Relaxed point defects in Sb3O4F7 (P21/m)

Each is one defect in a periodic cell, named by the atoms that it adds and removes. Nearby atoms may have rearranged, and its site needn't be the most stable one. Unless it was free, the lattice is the bulk crystal's, which may come from another functional.

F in place of one Sb atom (F57O32Sb23, charge -2), loosely relaxed in r2SCAN+rVV10:
112
Lattice="2.4086 7.8293 -6.3021 2.4086 -7.8293 -6.3021 -11.9765 0 -6.3052" pbc="T T T"
O -6.143 -1.023 -17.142
Sb -6.463 0.962 -16.729
F -5.035 0.87 -15.531
F -7.727 -2.748 -15.43
F -7.623 0.932 -15.244
F -3.168 -1.12 -14.534
F -6.281 -4.037 -14.024
F -6.129 -1.071 -13.954
F -6.127 2.874 -13.971
Sb -1.576 -0.99 -13.573
O -8.812 -0.935 -13.597
O -8.819 2.879 -13.603
O -8.732 -5.063 -13.521
O -1.886 0.962 -13.181
O -1.739 -2.94 -13.102
F -4.545 0.917 -12.698
Sb 2.539 0.953 -12.728
F -4.556 4.792 -12.744
Sb -7.026 -5.039 -12.622
F -4.388 -3.049 -12.63
Sb -7.277 -1.079 -12.487
Sb -7.271 2.905 -12.505
F -0.067 -0.938 -12.449
O -7.585 -3.006 -12.08
O -7.531 0.93 -12.102
O -7.56 4.86 -12.122
O -7.616 -6.915 -11.98
O -2.812 2.946 -11.912
O -2.75 -0.97 -11.843
O 4.041 0.873 -11.611
Sb -3.077 5.011 -11.585
Sb -3.097 1.021 -11.504
Sb -2.964 -2.9 -11.424
F -5.811 6.795 -11.361
F 1.425 -2.96 -11.252
F -5.811 -1.048 -11.319
F 1.358 0.993 -11.287
F -5.843 2.896 -11.297
F -5.874 -4.798 -11.171
O -8.53 -4.961 -10.796
O -8.515 -1.03 -10.823
O -8.52 2.903 -10.829
Sb -8.797 -3.047 -10.461
Sb -8.811 0.921 -10.483
Sb -8.855 4.874 -10.487
F -1.583 4.855 -10.463
F -1.594 0.988 -10.406
F -1.459 -2.979 -10.341
F -4.277 1.004 -10.067
F -4.244 4.953 -10.12
F -4.154 -2.989 -9.999
F 2.732 -0.924 -10.03
F 2.817 2.902 -9.993
F -5.008 -6.971 -9.779
F 0.209 2.897 -9.598
F 0.317 -4.92 -9.545
F 0.175 -1.056 -9.534
F -7.302 0.951 -9.4
F -7.328 4.912 -9.428
F -7.338 -2.955 -9.312
F -9.963 -2.999 -8.977
F -9.95 0.98 -8.988
F -2.87 3.073 -8.896
F -2.918 -5.032 -8.771
F -2.922 6.95 -8.79
F -2.894 -1.047 -8.745
Sb 1.699 -1.013 -8.466
Sb 1.696 2.9 -8.483
Sb 1.803 -4.93 -8.417
F -5.51 -1.048 -8.438
F -5.568 -4.913 -8.324
F -5.562 3.164 -8.269
O 1.447 -2.974 -8.058
O 1.355 0.945 -8.115
O 1.354 4.865 -8.145
F -1.277 -6.851 -7.659
F -8.583 -1.065 -7.7
F -1.264 -3.02 -7.615
F -1.299 0.962 -7.632
F -1.327 4.913 -7.631
Sb -3.945 2.877 -7.384
Sb -4.02 -4.867 -7.281
O -11.229 -1.003 -7.31
Sb -4.057 -0.859 -7.264
O -4.172 1.038 -7.234
F -8.171 1.537 -7.005
O -4.219 -2.954 -6.931
O 0.389 2.909 -6.868
O 0.392 6.821 -6.862
O 0.474 -4.926 -6.807
O 0.404 -1.014 -6.836
Sb 0.122 4.865 -6.451
Sb 0.149 -2.973 -6.397
Sb 0.127 0.945 -6.428
Sb -9.688 -0.986 -6.202
F -2.498 -0.944 -6.175
F -2.451 2.952 -6.233
F -2.517 -4.958 -6.149
O -5.206 -0.971 -5.688
O -5.164 2.892 -5.57
O 1.72 4.818 -5.458
O 1.686 0.972 -5.361
O 1.673 -2.91 -5.307
F -1.019 -2.968 -4.944
F -0.991 1.006 -4.938
F -4.327 2.211 -4.647
F -6.355 0.82 -4.406
F 0.409 -0.988 -3.692
F 0.502 2.946 -3.639
F -2.207 -0.963 -3.296
Sb -0.714 -1.004 -2.185
O -1.016 0.948 -1.794

F in place of one Sb atom (F57O32Sb23, charge -4), loosely relaxed in r2SCAN+rVV10:
112
Lattice="2.4086 7.8293 -6.3021 2.4086 -7.8293 -6.3021 -11.9765 0 -6.3052" pbc="T T T"
O -6.015 -1.019 -17.089
Sb -6.558 0.985 -16.705
F -4.954 0.982 -15.729
F -7.461 -2.858 -15.233
F -7.46 0.991 -15.003
F -2.903 -0.841 -14.745
F -0.047 0.454 -14.435
F -6.074 -1.008 -13.977
F -6.076 2.99 -13.983
Sb -1.295 -0.834 -13.785
O -8.804 -4.56 -13.55
O -8.816 -1.026 -13.579
O -8.814 2.984 -13.573
O -1.867 -2.881 -13.252
O -1.974 1.038 -13.191
F -4.569 -2.913 -12.809
F -4.651 0.982 -12.838
Sb -7.293 -4.91 -12.508
Sb -7.255 -0.984 -12.532
Sb -7.253 2.943 -12.536
F -0.188 -1.086 -12.308
O -7.548 -6.847 -12.162
F 1.548 0.879 -12.147
O -7.532 0.979 -12.121
O -7.432 -2.904 -12.038
O -2.836 -0.923 -12.008
O -2.935 2.969 -12.05
O -7.408 4.866 -12.026
Sb -3.101 -2.832 -11.646
Sb -3.217 0.976 -11.628
Sb -3.186 4.908 -11.645
O 4.028 0.987 -11.534
F -5.785 -4.916 -11.371
F -5.775 -0.915 -11.364
F -5.767 2.851 -11.386
F -5.778 6.885 -11.376
F 1.459 -2.932 -11.179
F 0.837 1.089 -10.952
O -8.43 -4.845 -10.789
O -8.433 -0.954 -10.808
O -8.411 2.916 -10.795
F -1.634 4.83 -10.621
Sb -8.791 -2.927 -10.458
F -1.633 -2.934 -10.5
F -1.761 1.077 -10.466
Sb -8.761 0.981 -10.433
Sb -8.752 4.891 -10.437
F -4.434 4.737 -10.284
F -4.255 -6.862 -10.157
F -4.26 -2.863 -10.176
F -4.352 0.993 -10.144
F 2.756 -0.869 -9.949
F 2.747 2.855 -9.943
F 0.145 -5.044 -9.481
F 0.108 -0.907 -9.494
F 0.091 2.885 -9.464
F -7.223 0.973 -9.371
F -7.3 -2.855 -9.328
F -7.264 4.838 -9.304
F -9.894 -3.009 -8.942
F -9.829 0.992 -8.897
F -2.93 6.036 -8.899
F -2.89 -4.795 -8.843
F -2.848 -0.919 -8.819
F -2.848 2.946 -8.812
F -5.51 -4.881 -8.488
F -5.491 -0.956 -8.449
Sb 1.655 -0.997 -8.441
F -5.481 2.959 -8.441
Sb 1.653 2.958 -8.43
Sb 1.617 -5.008 -8.307
O 1.305 -2.902 -8.141
O 1.313 4.86 -8.12
O 1.398 0.981 -8.031
F -8.531 -0.964 -7.674
F -8.521 2.952 -7.666
F -1.373 -2.813 -7.531
F -1.305 0.992 -7.538
F -1.344 4.752 -7.456
Sb -4.021 -4.893 -7.365
Sb -3.989 -0.954 -7.35
Sb -3.98 3.023 -7.338
O -11.207 -1.315 -7.249
O -4.31 -2.912 -6.993
O -4.3 1.013 -6.992
O 0.4 -4.842 -6.782
O 0.404 -0.962 -6.784
O 0.425 2.919 -6.758
O 0.419 6.794 -6.764
F -6.985 -2.859 -6.596
F -6.98 0.995 -6.529
Sb 0.154 -2.988 -6.41
Sb 0.169 0.979 -6.356
Sb 0.189 4.943 -6.364
F -2.582 -4.865 -6.185
Sb -9.702 -0.953 -6.206
F -2.593 -0.929 -6.112
F -2.592 2.889 -6.093
O -5.268 -0.954 -5.701
O -5.272 2.981 -5.71
O 1.697 -2.763 -5.288
Sb -5.539 1.031 -5.339
O 1.741 4.712 -5.272
O 1.697 0.975 -5.238
F -1.004 -2.939 -4.939
F -0.999 0.967 -4.91
F -4.012 1.006 -4.285
F 0.315 -1.096 -3.531
F 0.329 3.034 -3.527
F -2.277 -0.845 -3.164
Sb -0.793 -0.874 -2.002
O -0.482 0.973 -1.867

F in place of one Sb atom (F57O32Sb23, charge +1, atomic moments summing to 2.6 μB), loosely relaxed in r2SCAN+rVV10:
112
Lattice="2.4086 7.8293 -6.3021 2.4086 -7.8293 -6.3021 -11.9765 0 -6.3052" pbc="T T T"
O -6.436 -1.086 -17.346
F -5.803 0.727 -16.014
F -7.547 -2.894 -15.334
F -4.596 0.87 -15.311
F -3.109 -1.02 -14.617
F -8.105 0.269 -14.536
F -6.173 2.78 -14.06
O -8.806 -4.498 -13.751
F -6.048 -1.02 -13.832
O -8.704 -0.822 -13.791
Sb -1.578 -0.975 -13.565
O -8.851 2.906 -13.564
O -1.908 0.981 -13.18
O -1.855 -2.926 -13.144
F -4.587 0.926 -12.654
F -4.595 4.927 -12.713
O -7.944 -6.87 -12.635
F -4.58 -2.925 -12.637
Sb -7.24 2.933 -12.55
Sb -7.428 -4.993 -12.514
F -0.087 -0.914 -12.431
Sb -7.073 -1.008 -12.291
O -7.486 -2.91 -12.083
O -7.486 0.944 -12.053
O -7.467 4.872 -12.081
O -2.791 -0.974 -11.864
O -2.871 2.945 -11.94
O 4.365 1.137 -11.585
Sb -3.103 -2.938 -11.482
Sb -3.118 0.991 -11.489
Sb -3.144 4.902 -11.527
F 1.444 -2.921 -11.265
F -5.803 2.913 -11.35
F -6.068 -5.135 -11.235
F 1.617 1.011 -11.245
F -6.146 7.106 -11.199
F -5.657 -0.973 -11.091
O -8.748 -4.875 -11.011
O -8.501 2.904 -10.857
O -8.441 -0.99 -10.787
Sb -8.895 -2.988 -10.536
Sb -8.848 0.962 -10.472
Sb -8.763 4.832 -10.465
F -1.594 -2.979 -10.397
F -1.599 1.062 -10.424
F -1.637 4.891 -10.436
F -4.282 -6.862 -10.056
F -4.312 4.958 -10.076
F -4.252 -3.009 -10.014
F 2.689 -0.994 -10.035
F -4.249 1.036 -10.008
F 2.923 2.817 -9.959
F -0.011 -0.885 -9.769
F 0.256 2.914 -9.664
F 0.194 -4.939 -9.601
F -7.461 -3.056 -9.347
F -7.415 0.998 -9.29
F -7.306 4.974 -9.325
F -10.105 -2.966 -9.102
F -10.072 0.991 -9.046
F -2.869 -4.94 -8.761
F -2.883 -0.976 -8.786
F -2.875 3.009 -8.773
F -2.876 6.886 -8.759
Sb 1.736 -4.83 -8.583
Sb 1.443 -0.931 -8.64
Sb 1.716 2.961 -8.517
F -5.527 -4.89 -8.379
F -5.536 -0.988 -8.373
F -5.529 2.977 -8.375
O 1.26 -2.855 -8.239
O 1.311 0.993 -8.163
O 1.268 4.902 -8.204
F -1.223 -6.805 -7.622
F -1.373 -2.982 -7.568
F -8.549 -0.995 -7.618
F -1.354 1.051 -7.585
F -8.576 2.937 -7.594
F -1.346 4.976 -7.588
O -11.218 -1.324 -7.468
Sb -4.017 -4.89 -7.295
Sb -4.016 -0.973 -7.302
Sb -4.012 2.945 -7.299
O 0.289 -0.934 -6.964
O 0.508 -4.842 -6.855
O -4.289 -2.933 -6.885
O -4.291 0.986 -6.899
O 0.418 2.966 -6.863
O 0.513 6.906 -6.817
Sb 0.248 -6.79 -6.488
Sb 0.123 -2.902 -6.457
Sb 0.143 4.93 -6.463
F -6.989 0.967 -6.418
Sb 0.117 1.026 -6.43
Sb -9.823 -0.916 -6.256
F -2.559 -4.92 -6.116
F -2.536 -0.975 -6.145
F -2.546 2.948 -6.129
O 1.753 -2.582 -5.556
O -5.245 -0.973 -5.629
O -5.255 2.94 -5.631
O 1.75 0.856 -5.475
O 1.759 4.869 -5.435
Sb -5.549 0.984 -5.226
F -0.918 -3.015 -4.911
F -0.984 1.016 -4.929
F -4.03 0.99 -4.155
F 0.35 -0.945 -3.811
F 0.42 2.958 -3.817
F -2.267 -0.864 -3.262
Sb -0.711 -0.97 -2.263
O -0.876 1.018 -1.792

F in place of one Sb atom (F57O32Sb23, charge -3, atomic moments summing to 0.8 μB), loosely relaxed in r2SCAN+rVV10:
112
Lattice="2.4086 7.8293 -6.3021 2.4086 -7.8293 -6.3021 -11.9765 0 -6.3052" pbc="T T T"
O -6.107 -0.973 -17.147
Sb -6.409 0.982 -16.74
F -4.854 0.979 -15.726
F -7.469 -2.846 -15.225
F -7.445 0.984 -15.161
F -2.92 -0.836 -14.727
F -0.061 0.457 -14.41
F -6.087 -0.971 -13.962
F -6.092 2.946 -13.972
Sb -1.312 -0.834 -13.768
O -8.78 -4.572 -13.595
O -8.799 -1.011 -13.578
O -8.797 2.966 -13.574
O -1.891 -2.879 -13.244
O -1.986 1.035 -13.165
F -4.594 -2.923 -12.772
F -4.671 0.984 -12.784
Sb -7.275 -4.885 -12.552
Sb -7.253 -0.984 -12.505
Sb -7.252 2.942 -12.51
F -0.206 -1.101 -12.291
O -7.588 -6.846 -12.175
F 1.519 0.832 -12.174
O -7.536 0.978 -12.102
O -7.45 -2.921 -12.026
O -2.853 -0.925 -11.985
O -2.942 2.967 -12.031
O -7.421 4.883 -12.014
Sb -3.104 -2.833 -11.625
Sb -3.218 0.975 -11.593
O 4.02 0.996 -11.601
Sb -3.186 4.904 -11.636
F -5.779 2.878 -11.354
F -5.832 6.917 -11.35
F -5.842 -4.947 -11.34
F -5.787 -0.939 -11.33
F 1.48 -2.916 -11.18
F 0.838 1.134 -10.979
O -8.527 -4.894 -10.852
O -8.433 -0.966 -10.784
O -8.411 2.928 -10.773
F -1.635 4.843 -10.61
Sb -8.811 -2.931 -10.453
F -1.633 -2.938 -10.485
Sb -8.769 0.982 -10.421
F -1.759 1.074 -10.436
Sb -8.766 4.896 -10.43
F -4.446 4.77 -10.281
F -4.252 -6.866 -10.15
F -4.267 -2.894 -10.159
F -4.361 1.001 -10.115
F 2.79 -0.853 -9.944
F 2.771 2.856 -9.937
F 0.125 -5.03 -9.473
F 0.148 -0.91 -9.519
F 0.12 2.892 -9.478
F -7.234 0.977 -9.362
F -7.316 -2.967 -9.337
F -7.275 4.951 -9.312
F -9.902 -3.017 -8.933
F -9.835 0.994 -8.881
F -2.942 6.038 -8.879
F -2.891 -4.805 -8.824
F -2.862 -0.933 -8.822
F -2.865 2.966 -8.812
F -5.515 -4.894 -8.479
F -5.514 -0.958 -8.453
Sb 1.668 -0.997 -8.438
F -5.506 2.965 -8.439
Sb 1.662 2.961 -8.423
Sb 1.622 -5.004 -8.343
O 1.327 -2.909 -8.143
O 1.333 4.869 -8.118
O 1.413 0.982 -8.029
F -8.492 -0.965 -7.696
F -8.483 2.961 -7.686
F -1.344 -2.866 -7.559
F -1.29 0.992 -7.552
F -1.314 4.807 -7.477
Sb -4.029 -4.901 -7.352
Sb -4.009 -0.959 -7.356
O -11.179 -1.304 -7.298
Sb -4.001 3.026 -7.34
O -4.331 -2.917 -6.991
O -4.304 1.012 -6.987
O 0.411 -0.97 -6.793
O 0.432 2.927 -6.762
O 0.475 -4.866 -6.75
O 0.502 6.819 -6.725
F -7.006 -2.856 -6.572
F -6.989 0.997 -6.502
Sb 0.161 -3.001 -6.422
Sb 0.168 0.978 -6.36
Sb 0.2 4.956 -6.371
Sb -9.683 -0.978 -6.252
F -2.593 -4.853 -6.167
F -2.593 -0.951 -6.138
F -2.587 2.913 -6.119
O -5.275 -0.954 -5.702
O -5.277 2.978 -5.701
O 1.705 -2.766 -5.301
Sb -5.528 1.028 -5.327
O 1.756 4.717 -5.284
O 1.697 0.972 -5.235
F -0.99 -2.948 -4.948
F -1.001 0.967 -4.916
F -4.004 1 -4.271
F 0.313 -1.091 -3.566
F 0.332 3.027 -3.562
F -2.298 -0.856 -3.148
Sb -0.787 -0.878 -2.034
O -0.476 0.974 -1.873

O in place of one Sb atom (F56O33Sb23, charge +1), loosely relaxed in r2SCAN+rVV10:
112
Lattice="2.4086 7.8293 -6.3021 2.4086 -7.8293 -6.3021 -11.9765 0 -6.3052" pbc="T T T"
O -5.936 -1.088 -16.952
O -6.979 0.999 -16.784
F -7.61 0.999 -15.321
F -7.576 -2.905 -15.125
F -3.169 -0.992 -14.842
F -6.145 -0.911 -13.933
F -6.144 2.858 -13.937
Sb -1.637 -0.984 -13.79
O -8.81 -0.673 -13.627
O -8.806 2.634 -13.634
O -1.943 0.979 -13.407
O -8.943 -5.28 -13.291
F -4.5 -2.869 -12.872
F -0.071 -0.771 -12.706
F -4.586 0.977 -12.742
Sb -7.311 -0.94 -12.482
Sb -7.308 2.896 -12.483
Sb -7.315 -4.799 -12.345
Sb -7.31 6.757 -12.341
O -7.732 -2.864 -12.178
O -7.719 4.82 -12.178
O -2.766 -0.969 -12.066
O -2.769 2.927 -12.063
O -7.214 -6.847 -11.887
O -7.511 0.977 -11.941
Sb -3.089 -2.933 -11.648
Sb -3.074 0.978 -11.641
Sb -3.091 4.892 -11.641
F -5.713 -4.652 -11.383
F 1.438 0.976 -11.392
F -5.7 6.628 -11.389
F -5.882 -1.052 -11.282
O 4.163 0.984 -11.301
F -5.874 3 -11.288
F 1.264 -2.914 -11.191
O -8.64 -0.972 -10.83
O -8.635 2.93 -10.834
O -8.353 -4.786 -10.65
F -6.699 -6.843 -10.554
F -1.571 -2.934 -10.576
F -1.505 0.978 -10.635
F -1.578 4.89 -10.563
Sb -8.898 0.98 -10.385
Sb -8.878 -2.914 -10.347
Sb -8.869 4.874 -10.346
F -4.227 -2.822 -10.182
F -4.235 4.782 -10.18
F -4.107 -6.848 -10.112
F -4.157 0.975 -10.127
F 2.683 -0.914 -9.929
F 2.674 2.872 -9.934
F 0.239 -4.782 -9.446
F 0.115 -1.135 -9.438
F 0.113 3.09 -9.438
F -7.347 -2.725 -9.299
F -7.342 4.666 -9.298
F -7.439 0.976 -9.233
F -2.918 -4.732 -8.959
F -2.919 6.699 -8.966
F -10.077 0.98 -8.924
F -2.752 2.943 -8.852
F -9.993 -2.966 -8.824
F -2.744 -0.985 -8.842
F -5.578 -4.876 -8.535
F -5.431 -0.987 -8.502
F -5.438 2.936 -8.507
Sb 1.631 -0.973 -8.374
Sb 1.629 2.928 -8.374
Sb 1.719 -4.896 -8.314
F -1.708 -6.853 -8.173
O 1.161 0.977 -8.084
O 1.475 -2.959 -7.857
O 1.477 4.915 -7.856
F -1.274 -2.981 -7.577
F -8.741 -0.965 -7.624
F -8.738 2.917 -7.622
F -1.268 4.936 -7.58
Sb -4.046 -4.888 -7.483
F -1.412 0.977 -7.481
Sb -3.931 -0.985 -7.41
Sb -3.936 2.94 -7.417
O -4.215 -2.955 -6.996
O -11.352 -0.594 -6.983
O -4.246 0.978 -7.026
O -4.218 4.911 -7.007
Sb -0.427 -6.852 -6.857
O 0.291 -4.996 -6.75
O 0.386 -1.002 -6.702
O 0.384 2.957 -6.704
O 0.294 6.951 -6.749
F -6.909 -2.992 -6.567
F -2.479 -5.109 -6.401
F -6.976 0.978 -6.45
Sb 0.077 -2.951 -6.283
Sb 0.062 0.978 -6.326
Sb 0.082 4.906 -6.283
F -2.525 -1.005 -6.167
F -2.528 2.961 -6.177
O -5.206 -0.986 -5.758
O -5.211 2.944 -5.765
Sb -5.466 0.979 -5.356
O 1.648 0.983 -5.318
O 1.563 -3.152 -5.152
O 1.566 5.096 -5.148
F -1.145 -2.952 -4.886
F -1.029 0.979 -4.814
F -3.898 0.985 -4.353
F 0.457 -1.04 -3.496
F 0.453 2.996 -3.498
F -2.165 -1.092 -3.142
Sb -0.686 -0.977 -2.009
O -1.257 0.978 -1.83

O in place of one Sb atom (F56O33Sb23, charge -1, atomic moments summing to 1.6 μB), loosely relaxed in r2SCAN+rVV10:
112
Lattice="2.4086 7.8293 -6.3021 2.4086 -7.8293 -6.3021 -11.9765 0 -6.3052" pbc="T T T"
O -6.148 -0.955 -17.139
Sb -6.357 1.027 -16.713
F -4.822 0.968 -15.672
F -7.448 1.034 -15.18
F -7.379 -3.13 -15.147
F -3.172 -0.992 -14.761
F -6.143 -0.971 -14.048
F -6.14 3 -14
F 1.241 0.547 -13.807
Sb -1.679 -0.993 -13.656
O -8.868 -0.897 -13.671
O -8.864 3.013 -13.575
O -8.858 -4.73 -13.521
O -1.971 -2.95 -13.268
O -1.959 0.966 -13.257
F -4.658 -2.958 -12.788
F -4.633 1.011 -12.808
F -4.578 4.922 -12.758
Sb -7.319 -0.939 -12.595
O 2.038 0.115 -12.64
Sb -7.265 -4.857 -12.537
Sb -7.294 2.974 -12.531
F -0.307 -1.008 -12.394
F -0.162 2.835 -12.447
O -7.605 -6.828 -12.142
O -7.5 -2.89 -12.121
O -7.57 1.015 -12.143
O -7.513 4.915 -12.069
O -2.965 -0.989 -12.013
O -2.876 2.932 -11.971
Sb -3.212 -2.948 -11.596
Sb -3.208 0.971 -11.593
O 4.116 1.148 -11.629
Sb -3.144 4.889 -11.556
F -5.792 -4.917 -11.367
F -5.858 -0.923 -11.409
F -5.804 2.937 -11.383
F 1.256 -2.994 -11.301
F -5.869 6.912 -11.317
O -8.564 -0.945 -10.923
O -8.39 -4.843 -10.786
O -8.455 2.955 -10.808
Sb -8.814 -2.899 -10.488
F -1.702 -2.933 -10.515
F -1.702 0.947 -10.504
Sb -8.84 1.006 -10.479
Sb -8.848 4.909 -10.453
F -1.646 4.884 -10.456
F -4.311 -6.854 -10.106
F -4.336 -2.948 -10.11
F 2.28 0.488 -10.064
F -4.343 0.969 -10.115
F -4.302 4.907 -10.094
F 2.913 -1.785 -9.917
F 2.807 3.078 -9.926
F 0.122 -0.964 -9.583
F 0.18 2.933 -9.621
F 0.049 -4.946 -9.393
F -7.311 -2.809 -9.389
F -7.315 0.929 -9.411
F -7.297 4.962 -9.411
F -9.908 -2.894 -8.965
F -9.913 0.966 -8.934
F -2.873 -4.972 -8.796
F -2.873 -0.985 -8.809
F -2.9 2.939 -8.824
F -2.926 6.88 -8.811
Sb 1.774 -0.84 -8.733
Sb 1.64 2.982 -8.465
Sb 1.653 -4.902 -8.427
F -5.521 -4.847 -8.414
F -5.51 -1.003 -8.4
F -5.55 2.898 -8.447
O 1.325 -2.878 -8.141
O 1.259 4.972 -8.1
O 1.303 1.055 -7.993
F -8.528 -0.962 -7.658
F -8.498 2.821 -7.674
F -1.367 -2.986 -7.592
F -1.397 4.991 -7.576
F -1.402 1 -7.549
Sb -4.046 2.925 -7.354
Sb -4.013 -4.905 -7.323
O -11.249 -1.161 -7.296
Sb -3.994 -0.986 -7.323
O -4.273 -2.946 -6.9
O 0.404 -0.917 -6.85
O -4.31 0.971 -6.93
O 0.295 2.966 -6.852
O 0.359 -4.849 -6.763
O 0.404 6.899 -6.757
Sb 0.16 -2.819 -6.488
F -6.995 0.935 -6.478
Sb 0.097 0.98 -6.404
Sb 0.075 4.865 -6.399
Sb -9.718 -0.966 -6.222
F -2.56 -0.971 -6.127
F -2.619 2.958 -6.15
O -5.249 -0.986 -5.655
O -5.311 2.925 -5.695
O 1.707 -3.025 -5.374
O 1.724 4.795 -5.424
Sb -5.57 0.969 -5.27
O 1.618 1.117 -5.268
F -0.987 -2.853 -5.01
F -1.052 1.014 -4.932
F -4.064 0.995 -4.18
F 0.41 -1.039 -3.717
F 0.328 3.075 -3.659
F -2.261 -0.89 -3.216
Sb -0.697 -0.839 -2.204
O -0.674 1.025 -1.926

O in place of one Sb atom (F56O33Sb23, charge -3), loosely relaxed in r2SCAN+rVV10:
112
Lattice="2.4086 7.8293 -6.3021 2.4086 -7.8293 -6.3021 -11.9765 0 -6.3052" pbc="T T T"
O -6.076 -0.922 -17.099
Sb -6.445 0.983 -16.768
F -4.98 1.104 -15.624
F -7.526 -2.888 -15.295
F -7.58 1.038 -15.263
F -1.289 0.622 -15.112
F -3.32 -0.922 -14.657
F -6.138 -0.901 -14.014
F -6.108 2.994 -13.968
Sb -1.614 -0.85 -13.889
O -8.761 -4.825 -13.658
O -8.81 -0.958 -13.601
O -8.79 2.906 -13.636
O -1.9 -2.825 -13.309
O -1.872 1.056 -12.954
F -4.651 -2.82 -12.758
F -0.106 -0.858 -12.738
F -4.596 1.042 -12.673
Sb 2.529 1.002 -12.748
F -4.577 4.951 -12.691
Sb -7.24 -4.894 -12.51
Sb -7.246 -0.959 -12.522
Sb -7.267 3.015 -12.513
O -7.641 -6.8 -12.058
O -7.512 -2.916 -12.111
O -7.559 1.012 -12.136
O -7.549 4.954 -12.103
O -2.851 -4.8 -11.969
O -2.84 -0.935 -11.984
O -2.891 2.95 -11.85
Sb -3.088 -2.91 -11.657
O 4.009 1.013 -11.594
Sb -3.148 0.929 -11.453
Sb -3.151 4.852 -11.447
F -5.81 -4.96 -11.32
F -5.837 -0.913 -11.305
F 1.317 0.947 -11.336
F -5.867 2.926 -11.287
F 1.391 -2.849 -11.246
F -5.864 6.798 -11.188
O -8.564 -4.861 -10.893
O -8.557 2.981 -10.875
O -8.479 -0.96 -10.819
Sb -8.828 -2.927 -10.493
F -1.596 -2.81 -10.507
Sb -8.798 1.023 -10.493
F -1.551 4.882 -10.483
Sb -8.776 4.997 -10.483
F -4.269 -2.867 -10.193
F -1.725 1.015 -10.243
F -4.463 4.728 -10.138
F 2.829 -0.926 -9.974
F -4.369 0.935 -10.043
F 2.692 2.824 -10.047
F 0.211 -4.899 -9.574
F 0.219 -0.918 -9.601
F 0.148 3.005 -9.499
F -7.317 -3.008 -9.418
F -7.286 1.037 -9.422
F -7.32 4.866 -9.34
F -10.132 -3.226 -9.175
F -9.916 0.988 -8.977
F -2.947 6.18 -8.924
F -2.879 -1.115 -8.807
F -2.927 -4.68 -8.702
F -2.975 3.058 -8.739
Sb 1.715 -4.862 -8.48
Sb 1.696 -0.944 -8.474
Sb 1.692 2.964 -8.465
F -5.603 -1.059 -8.381
F -5.602 2.951 -8.402
F -5.58 -4.919 -8.323
O 1.358 -2.904 -8.147
O 1.368 1.01 -8.091
O 1.46 4.922 -8.06
F -8.792 -1.785 -7.855
F -1.244 -6.746 -7.716
F -8.521 2.994 -7.686
F -1.306 -2.926 -7.595
F -1.301 1.015 -7.595
F -1.216 4.872 -7.646
Sb -4.041 -0.878 -7.366
Sb -4.059 -4.889 -7.244
O -11.178 -0.837 -7.175
O -4.118 0.976 -7.193
Sb -4.12 2.898 -7.241
F -8.122 0.376 -7.011
O 0.385 -0.948 -6.866
O 0.433 6.882 -6.856
O 0.447 -4.858 -6.827
O -4.366 -2.892 -6.847
O 0.458 2.961 -6.783
Sb 0.141 -2.905 -6.433
Sb 0.127 1.008 -6.408
Sb 0.147 4.928 -6.397
Sb -9.426 -0.848 -6.349
F -2.536 2.984 -6.169
F -2.552 -4.812 -6.099
F -2.601 -1.032 -6.143
O -5.349 -0.951 -5.651
O 1.76 -2.805 -5.476
O 1.671 0.914 -5.324
O 1.676 4.958 -5.313
F -0.926 -2.904 -4.903
O -5.51 0.172 -4.905
F -0.989 0.948 -4.916
F -4.227 0.432 -4.289
F 0.402 2.956 -3.712
F 0.549 -0.997 -3.608
F -2.061 -0.964 -3.277
Sb -0.605 -0.951 -2.117
O -0.987 1.012 -1.792
